Relaxed structures from a DFT study of one Rh atom on free-standing pristine monolayer h-BN

They can include metastable forms and reference structures, such as a clean host or a free molecule. Learned potentials proposed many of the starting structures, and made any amorphous part.

A slab (B36N36Rh, net moment 3 μB), relaxed in r2SCAN+rVV10:
73
Lattice="14.9964 0 0 -7.4982 12.9873 0 0 0 14" pbc="T T F"
N 1.254 0.722 6.032
N 3.746 0.725 6.005
N 6.241 0.726 5.995
N 8.737 0.725 5.996
N 11.233 0.725 6.006
N 13.729 0.732 5.987
B 2.497 1.447 6.025
B 4.993 1.448 6.004
B 7.489 1.448 5.998
B 9.984 1.448 6.001
B 12.469 1.458 6.013
N -0.006 2.907 6.044
N 2.493 2.892 6.032
N 4.991 2.89 6.013
N 7.49 2.89 6.005
N 9.988 2.891 6.004
N 12.486 2.896 6.01
B -1.254 3.618 6.017
B 1.243 3.617 6.031
B 3.741 3.612 6.021
B 6.24 3.612 6.011
B 8.738 3.613 6.005
B 11.236 3.616 6.004
N -1.258 5.059 6.002
N 1.243 5.06 6.013
N 3.742 5.055 6.018
N 6.24 5.055 6.017
N 8.739 5.055 6.009
N 11.238 5.057 6.001
B -2.508 5.778 5.997
B -0.007 5.779 6.003
B 2.492 5.778 6.012
B 4.991 5.776 6.018
B 7.489 5.776 6.015
B 9.989 5.777 6.004
N -2.507 7.22 5.992
N -0.008 7.221 5.996
N 2.491 7.22 6.007
N 4.99 7.219 6.021
N 7.49 7.219 6.02
N 9.99 7.219 6.002
B -3.757 7.94 5.993
B -1.258 7.941 5.989
B 1.241 7.941 5.998
B 3.74 7.939 6.013
B 6.24 7.941 6.026
B 8.74 7.939 6.011
N -3.755 9.382 5.989
N -1.258 9.384 5.985
N 1.24 9.383 5.994
N 3.737 9.38 6.013
N 6.24 9.382 6.039
N 8.743 9.38 6.013
B -5.004 10.102 5.995
B -2.506 10.105 5.984
B -0.008 10.105 5.987
B 2.489 10.103 6.001
B 4.986 10.101 6.033
B 7.493 10.101 6.034
N -5 11.544 5.99
N -2.505 11.547 5.985
N -0.009 11.548 5.987
N 2.487 11.546 5.998
N 4.977 11.538 6.042
N 7.5 11.54 6.041
B -6.248 12.265 6.018
B -3.753 12.269 5.991
B -1.257 12.27 5.988
B 1.24 12.269 5.992
B 3.737 12.263 6.014
B 0 1.46 6.122
B 6.232 12.257 6.125
Rh 14.258 0.417 8.016

A slab (B36N36Rh, net moment 3 μB), relaxed in r2SCAN+rVV10:
73
Lattice="14.9964 0 0 -7.4982 12.9873 0 0 0 14" pbc="T T F"
N 1.275 0.715 6.001
N 3.765 0.716 5.981
N 6.259 0.717 5.978
N 8.754 0.717 5.982
N 11.249 0.716 5.997
N 13.746 0.724 6.002
B 2.515 1.439 5.999
B 5.011 1.439 5.985
B 7.506 1.439 5.985
B 10.001 1.439 5.995
B 12.486 1.449 6.026
N 2.511 2.884 6.024
N 5.009 2.882 5.999
N 7.507 2.882 6
N 10.005 2.882 6.011
N 12.503 2.886 6.04
B 1.26 3.607 6.048
B 3.759 3.604 6.015
B 6.257 3.604 6.007
B 8.756 3.604 6.012
B 11.253 3.607 6.027
N -1.241 5.049 6.038
N 1.26 5.05 6.035
N 3.759 5.047 6.023
N 6.258 5.047 6.024
N 8.757 5.047 6.027
N 11.255 5.048 6.031
B -2.49 5.769 6.029
B 0.01 5.769 6.031
B 2.509 5.768 6.024
B 5.008 5.768 6.027
B 7.507 5.768 6.033
B 10.006 5.769 6.03
N -2.491 7.211 6.02
N 0.008 7.211 6.016
N 2.508 7.21 6.017
N 5.008 7.211 6.034
N 7.507 7.211 6.048
N 10.007 7.211 6.034
B -3.74 7.932 6.022
B -1.241 7.932 6.009
B 1.258 7.931 6.008
B 3.757 7.93 6.021
B 6.257 7.933 6.05
B 8.757 7.931 6.046
N -3.738 9.374 6.012
N -1.241 9.374 5.993
N 1.257 9.374 5.993
N 3.754 9.371 6.013
B -4.987 10.095 6.022
B -2.489 10.096 5.993
B 0.008 10.096 5.985
B 2.506 10.094 5.994
B 5.002 10.092 6.035
N -4.983 11.536 6.001
N -2.488 11.538 5.979
N 0.008 11.539 5.975
N 2.503 11.537 5.981
N 4.991 11.528 6.025
B -6.228 12.261 6.028
B -3.735 12.261 5.983
B -1.24 12.261 5.975
B 1.256 12.26 5.977
B 3.752 12.255 5.997
B 0.021 1.445 6.134
N 0.012 2.894 6.08
B -1.236 3.607 6.054
N 6.257 9.375 6.066
N 8.759 9.374 6.054
B 7.51 10.093 6.077
N 7.517 11.537 6.09
B 6.242 12.249 6.128
Rh 14.268 0.33 8.025

A slab (B36N36Rh, net moment 3 μB), relaxed in r2SCAN+rVV10:
73
Lattice="14.9964 0 0 -7.4982 12.9873 0 0 0 14" pbc="T T F"
N 6.256 0.735 6.046
N 8.753 0.735 6.044
N 13.743 0.739 6.008
B 7.504 1.457 6.042
B 10 1.457 6.038
B 12.486 1.468 6.032
N 0.009 2.92 6.021
N 7.505 2.899 6.036
N 10.004 2.9 6.019
N 12.502 2.906 6
B -1.24 3.63 5.996
B 1.257 3.629 6.035
B 6.255 3.621 6.04
B 8.754 3.621 6.018
B 11.252 3.625 5.999
N -1.243 5.07 5.981
N 1.259 5.07 6.014
N 3.756 5.064 6.039
N 6.255 5.063 6.028
N 8.755 5.063 6.003
N 11.254 5.066 5.983
B -2.493 5.788 5.977
B 0.008 5.789 5.995
B 2.508 5.788 6.025
B 5.006 5.785 6.031
B 7.505 5.785 6.009
B 10.004 5.786 5.987
N -2.492 7.23 5.976
N 0.008 7.231 5.996
N 2.507 7.23 6.022
N 5.006 7.227 6.026
N 7.506 7.226 5.998
N 10.006 7.227 5.977
B -3.741 7.949 5.976
B 3.756 7.949 6.029
B 6.255 7.949 6.015
B 8.756 7.947 5.982
B -1.242 7.951 5.988
B 1.257 7.951 6.014
N -3.739 9.391 5.981
N -1.242 9.393 6
N 1.256 9.393 6.025
N 3.754 9.39 6.041
N 6.255 9.389 6.022
N 8.759 9.387 5.977
B -4.989 10.11 5.983
B -2.491 10.114 5.999
B 0.007 10.115 6.019
B 2.506 10.113 6.041
B 7.508 10.108 5.992
N 7.515 11.543 5.991
N -4.985 11.553 6.004
N -2.49 11.557 6.021
N 0.007 11.557 6.032
B -6.236 12.267 6.029
B -3.739 12.277 6.031
B -1.242 12.279 6.033
B 1.256 12.278 6.042
N 1.263 0.727 6.097
N 3.759 0.733 6.065
N 11.249 0.735 6.051
B 0.009 1.478 6.128
B 2.511 1.456 6.085
B 5.007 1.456 6.056
N 2.506 2.9 6.071
N 5.006 2.899 6.058
B 3.755 3.621 6.056
B 5.004 10.111 6.053
N 4.997 11.549 6.089
N 2.504 11.556 6.051
B 3.756 12.273 6.066
B 6.258 12.265 6.133
Rh 14.391 0.489 8.024

A slab (B36N36Rh, net moment 3 μB), relaxed in r2SCAN+rVV10:
73
Lattice="14.9964 0 0 -7.4982 12.9873 0 0 0 14" pbc="T T F"
N 1.243 0.706 6
N 6.243 0.717 6.046
N 8.738 0.717 6.025
N 11.233 0.716 6.015
N 13.72 0.709 6.019
B 7.49 1.44 6.033
B 9.986 1.439 6.026
B 12.482 1.436 6.033
N 2.498 2.898 5.996
N 4.993 2.884 6.028
N 7.491 2.883 6.031
N 9.989 2.882 6.039
B 1.248 3.615 6.026
B 3.745 3.61 5.999
B 6.241 3.604 6.02
B 8.74 3.604 6.033
N 6.242 5.048 6.003
N 8.74 5.047 6.03
N 1.242 5.055 6.001
N 3.744 5.053 5.981
B -0.009 5.772 6.025
B 2.494 5.773 5.983
B 4.992 5.771 5.987
B 7.49 5.768 6.012
B 9.989 5.768 6.039
N -2.508 7.212 6.042
N -0.009 7.214 6.018
N 2.491 7.214 5.982
N 4.991 7.213 5.981
N 7.49 7.211 6.006
N 9.99 7.211 6.035
B -3.757 7.932 6.04
B -1.258 7.934 6.03
B 1.241 7.934 5.998
B 3.741 7.934 5.978
B 6.24 7.932 5.99
B 8.74 7.931 6.019
N -3.757 9.374 6.043
N -1.258 9.376 6.031
N 1.24 9.376 6.001
N 3.739 9.376 5.979
N 6.238 9.374 5.986
N 8.739 9.374 6.019
B -5.006 10.093 6.037
B -2.507 10.097 6.042
B -0.009 10.098 6.019
B 2.49 10.097 5.991
B 4.988 10.096 5.98
B 7.487 10.093 6
N -5.004 11.536 6.049
N -0.008 11.54 6.027
N 2.488 11.539 5.999
N 4.985 11.537 5.983
N 7.485 11.535 5.999
B -6.258 12.239 6.029
B -1.257 12.262 6.044
B 1.24 12.262 6.016
B 3.737 12.261 5.997
B 6.231 12.26 5.996
N 3.753 0.715 6.089
B -0.027 1.431 6.122
B 2.502 1.447 6.133
B 4.994 1.439 6.056
N -0.006 2.892 6.086
N 12.488 2.882 6.065
B -1.26 3.607 6.076
B 11.239 3.603 6.053
N -1.258 5.05 6.056
N 11.239 5.047 6.054
B -2.508 5.769 6.051
N -2.506 11.539 6.052
B -3.752 12.264 6.065
Rh 1.147 1.367 8.022
